Relaxed crystal structures

TiNb3O6 (R-3), relaxed in r2SCAN+U+rVV10:
{"group": "R-3", "cell": {"a": 7.913, "c": 14.383}, "sites": [["Ti", "6c", 0, 0, 0.2264], ["Nb", "18f", 0.022, 0.2174, 0.4222], ["O", "18f", 0.028, 0.2072, 0.6735], ["O", "18f", 0.0753, 0.2373, 0.1662]]}

TlTiSbO6 (P312), relaxed in r2SCAN+U+rVV10:
{"group": "P312", "cell": {"a": 5.206, "c": 4.662}, "sites": [["Tl", "1a", 0, 0, 0], ["Ti", "1d", "1/3", "2/3", 0.5], ["Sb", "1f", "2/3", "1/3", 0.5], ["O", "6l", 0.0023, 0.3642, 0.2732]]}

Ba2TiOF6 (Cc), relaxed in r2SCAN+U+rVV10:
{"group": "Cc", "cell": {"a": 11.328, "b": 9.259, "c": 7.181, "beta": 126.75}, "sites": [["Ba", "4a", 0, 0.1202, 0], ["Ba", "4a", 0.203, 0.3268, 0.6546], ["Ti", "4a", 0.3775, 0.0057, 0.5664], ["O", "4a", 0.3733, 0.0645, 0.7939], ["F", "4a", 0.0017, 0.1459, 0.3713], ["F", "4a", 0.061, 0.4055, 0.1771], ["F", "4a", 0.1861, 0.0862, 0.8883], ["F", "4a", 0.2818, 0.183, 0.3884], ["F", "4a", 0.316, 0.4567, 0.049], ["F", "4a", 0.478, 0.1699, 0.2105]]}

Ba2TiOF6 (Cc), relaxed in r2SCAN+U+rVV10:
{"group": "Cc", "cell": {"a": 9.222, "b": 12.223, "c": 6.318, "beta": 111.4}, "sites": [["Ba", "4a", 0.1845, 0.1096, 0.092], ["Ba", "4a", 0.8019, 0.8874, 0.8209], ["Ti", "4a", 0.0062, 0.3377, 0.1921], ["O", "4a", 0.1346, 0.326, 0.0552], ["F", "4a", -0.0064, -0.0204, 0.2069], ["F", "4a", 0.8427, 0.3263, 0.3556], ["F", "4a", 0.119, 0.4465, 0.4085], ["F", "4a", 0.0895, 0.2203, 0.408], ["F", "4a", 0.8603, 0.4444, 0.0108], ["F", "4a", 0.8871, 0.2171, 0.0072]]}

Sc2Ti2O7 (C2/m), relaxed in r2SCAN+U+rVV10:
{"group": "C2/m", "cell": {"a": 6.362, "b": 8.858, "c": 5.165, "beta": 100.24}, "sites": [["Sc", "4g", 0, 0.312, 0], ["Ti", "4i", 0.2549, 0, 0.3958], ["O", "2c", 0, 0, 0.5], ["O", "4i", 0.4327, 0, 0.7321], ["O", "8j", 0.2295, 0.1736, 0.201]]}

Sc2Ti2O7 (C2/c), relaxed in r2SCAN+U+rVV10:
{"group": "C2/c", "cell": {"a": 11.992, "b": 7.301, "c": 11.033, "beta": 98.69}, "sites": [["Sc", "8f", 0.3821, 0.1551, 0.4991], ["Sc", "8f", 0.1275, 0.1193, 0.9723], ["Ti", "8f", 0.2447, 0.1523, 0.7414], ["Ti", "4e", 0.5, 0.0485, 0.25], ["Ti", "4e", 0, 0.127, 0.25], ["O", "8f", 0.3316, 0.124, 0.3018], ["O", "8f", 0.4625, 0.1208, 0.0869], ["O", "8f", 0.2171, 0.1027, 0.5535], ["O", "8f", 0.4001, 0.1582, 0.7071], ["O", "8f", 0.7164, 0.2069, 0.5987], ["O", "8f", 1.0056, 0.134, 0.4261], ["O", "8f", 0.1157, 0.0418, 0.7796]]}

Sc2Ti2O7 (C2/c), relaxed in r2SCANh:
{"group": "C2/c", "cell": {"a": 11.968, "b": 7.329, "c": 11.007, "beta": 98.54}, "sites": [["Sc", "8f", 0.3826, 0.1563, 0.5001], ["Sc", "8f", 0.1283, 0.1195, 0.9727], ["Ti", "8f", 0.2431, 0.1563, 0.7407], ["Ti", "4e", 0.5, 0.0462, 0.25], ["Ti", "4e", 0, 0.1268, 0.25], ["O", "8f", 0.333, 0.1256, 0.3029], ["O", "8f", 0.4618, 0.1199, 0.0877], ["O", "8f", 0.2171, 0.1028, 0.5531], ["O", "8f", 0.3997, 0.1587, 0.7083], ["O", "8f", 0.7177, 0.2087, 0.5998], ["O", "8f", 0.0053, 0.1344, 0.4257], ["O", "8f", 0.1165, 0.0395, 0.7792]]}

La2TiO5 (Pnma), relaxed in r2SCAN+U+rVV10:
{"group": "Pnma", "cell": {"a": 11.004, "b": 3.924, "c": 11.388}, "sites": [["La", "4c", 0.0959, 0.25, 0.2152], ["La", "4c", 0.1359, 0.25, 0.5617], ["Ti", "4c", 0.1932, 0.25, 0.8728], ["O", "4c", 0.0374, 0.25, 0.8298], ["O", "4c", 0.2268, 0.25, 0.0349], ["O", "4c", 0.2625, 0.25, 0.3764], ["O", "4c", 0.2809, 0.25, 0.7301], ["O", "4c", 0.4917, 0.25, 0.1019]]}
